Relaxed point defects in Tl2CS3 (C2/c)

Each is one defect in a periodic cell, named by the atoms that it adds and removes. Nearby atoms may have rearranged, and its site needn't be the most stable one. Unless it was free, the lattice is the bulk crystal's, which may come from another functional.

B in place of one C atom (BC7S24Tl16, charge +1), loosely relaxed in r2SCAN+rVV10:
48
Lattice="-4.3159 -6.2282 8.0301 4.3159 -6.2282 -8.0301 11.3617 0 0.002" pbc="T T T"
S 3.252 -7.389 -6.031
C 8.919 -6.019 -6.025
S 3.671 -4.161 -5.051
Tl 6.489 -8.211 -5.039
Tl 11.952 -5.234 -4.85
S 9.357 -6.891 -4.619
S 11.893 -8.67 -3.427
S 6.203 -5.592 -3.397
Tl 3.44 -7.353 -2.962
Tl 9.004 -4.13 -2.961
C 12.413 -9.564 -2.065
S 6.782 -8.167 -2.021
C 6.748 -6.455 -2.017
S 6.733 -1.94 -1.996
S 1.12 -5.056 -1.898
C 1.105 -3.337 -1.945
Tl 4.522 -10.348 -1.061
Tl 10.173 -7.117 -1.087
Tl 10.071 -1.125 -1.067
Tl 4.368 -4.202 -1.028
S 1.578 -8.747 -0.662
S 7.32 -11.817 -0.622
S 7.265 -5.58 -0.638
S 1.625 -2.448 -0.579
S 4.075 -6.88 0.621
S 9.784 -3.729 0.606
S 4.162 -0.668 0.603
Tl 1.565 -11.474 0.832
S 9.84 -10.372 1.019
Tl 7.034 -1.981 1.026
Tl 6.973 -8.211 1.071
Tl 1.358 -5.047 1.171
S 4.61 -10.531 2.001
B -1.077 -8.916 2.008
S -1.066 -7.201 2.021
C 4.607 -6.011 1.999
S 4.614 -4.296 1.998
C 10.283 -2.867 2.001
Tl 7.855 -5.043 2.842
Tl 2.231 -8.208 2.948
S 5.135 -6.879 3.38
S -0.59 -3.73 3.398
S 1.948 -5.585 4.647
S 7.645 -8.742 4.677
Tl 4.838 -4.204 5.028
Tl -0.982 -7.111 5.145
S 8.046 -5.056 5.914
C 2.461 -6.455 6.03

B in place of one C atom (BC21S66Tl44, charge -1), relaxed in r2SCAN+rVV10:
132
Lattice="-4.3159 -12.4564 8.0301 9.9968 -9.3423 -8.0291 2.7298 0 16.0622" pbc="T T T"
C 8.914 -12.18 -6.024
S 8.926 -10.463 -6.025
S 6.169 -5.635 -3.339
Tl 9.105 -10.402 -2.977
S 6.755 -14.447 -1.998
C 6.761 -12.73 -2.009
S 6.731 -8.223 -1.988
C 6.738 -6.507 -1.981
Tl 4.413 -10.422 -1.052
Tl 4.407 -4.195 -1.033
S 7.311 -11.856 -0.645
S 1.618 -2.531 -0.635
S 4.053 -12.988 0.638
S 9.737 -9.917 0.637
S 4.049 -6.789 0.642
Tl 6.982 -8.234 1.046
Tl 1.274 -5.125 1.042
Tl 6.896 -14.503 1.09
B 4.605 -18.397 2.007
S 4.61 -16.572 2.008
C 4.599 -12.12 2.008
S 4.604 -10.404 2.007
C 10.289 -9.054 2.009
C 4.598 -5.932 2.017
S 4.603 -4.215 2.026
Tl 2.304 -14.503 2.924
Tl 7.932 -11.373 2.942
Tl 7.856 -17.627 2.958
Tl 2.237 -8.231 2.965
Tl 2.238 -2 2.975
S 5.141 -12.989 3.379
S -0.527 -9.915 3.368
S 10.833 -9.925 3.379
S 5.142 -6.808 3.383
S -0.543 -3.701 3.379
S 5.138 -19.321 3.479
S 7.582 -15.002 4.646
S 7.557 -8.79 4.618
S 1.892 -11.854 4.657
S 1.896 -5.631 4.658
Tl 4.792 -16.723 4.973
Tl -0.841 -13.572 5.043
Tl 4.783 -10.428 5.069
Tl -0.882 -7.312 5.057
Tl 4.799 -4.214 5.076
S 8.133 -17.584 6.014
C 8.128 -15.867 6.016
S 2.433 -14.449 6.007
C 2.441 -12.732 6.018
S 8.087 -11.375 5.998
C 8.096 -9.658 5.991
S 2.4 -8.228 6.016
C 2.431 -6.511 6.025
S 2.439 -2.032 6.041
Tl 5.78 -19.766 6.949
Tl 5.753 -13.59 6.969
Tl 0.061 -10.458 7.005
Tl 11.461 -10.398 6.995
Tl 5.777 -7.328 6.984
Tl 0.053 -4.208 7.012
S 2.993 -18.101 7.412
S 8.671 -15.002 7.391
S 3.004 -11.881 7.393
S -2.645 -8.761 7.352
S 8.651 -8.787 7.352
S 2.991 -5.661 7.399
S 5.413 -16.152 8.675
S -0.255 -13.036 8.677
S 11.095 -13.038 8.664
S 5.42 -9.919 8.656
S -0.269 -6.81 8.678
S 5.412 -3.697 8.666
Tl 8.314 -17.596 9.067
Tl 2.629 -14.472 9.068
Tl 8.311 -11.354 9.055
Tl -3.161 -11.311 9.117
Tl 2.629 -8.256 9.068
Tl 2.647 -2.032 9.089
S 5.981 -19.794 10.041
C 5.97 -15.288 10.043
S 5.981 -13.57 10.043
C 5.965 -9.054 10.031
S 5.965 -7.337 10.03
C 0.289 -5.951 10.047
S 0.303 -4.232 10.048
C 0.292 -12.178 10.05
S 0.309 -10.46 10.056
Tl 9.416 -8.196 10.948
Tl 3.619 -17.597 11.009
Tl 9.291 -14.47 11.005
Tl 3.621 -11.359 10.997
Tl 3.614 -5.142 11.01
S 6.519 -16.159 11.41
S 0.828 -13.051 11.424
S 6.504 -9.925 11.399
S 0.841 -6.819 11.413
S 8.947 -18.11 12.663
S 3.273 -14.998 12.685
S -2.396 -11.889 12.721
S 8.939 -11.871 12.678
S 3.258 -8.767 12.687
S 3.256 -2.54 12.686
Tl 6.156 -19.772 13.129
Tl 6.185 -13.593 13.122
Tl 0.486 -10.448 13.102
Tl 6.193 -7.34 13.073
Tl 0.478 -4.211 13.099
S 3.79 -17.586 14.061
C 3.809 -15.868 14.059
C -1.852 -12.77 14.079
S 3.816 -11.35 14.051
C 3.811 -9.632 14.055
S 3.819 -5.119 14.058
C 3.806 -3.401 14.057
Tl 1.468 -13.564 15.022
Tl 1.46 -7.321 15.006
Tl 7.156 -16.72 15.107
S 4.359 -15.01 15.432
S 4.357 -8.767 15.426
S -1.295 -11.913 15.452
S 6.795 -19.314 16.594
S 1.103 -9.914 16.692
Tl 4.085 -17.631 17.113
Tl 4 -11.366 17.109
C 1.653 -15.295 18.065
S 1.655 -13.576 18.07
C 1.656 -9.049 18.06
S 1.663 -7.331 18.057
Tl -0.713 -11.359 19.03
S 2.204 -16.164 19.431
S -0.469 -11.349 22.061
C -0.481 -9.633 22.054
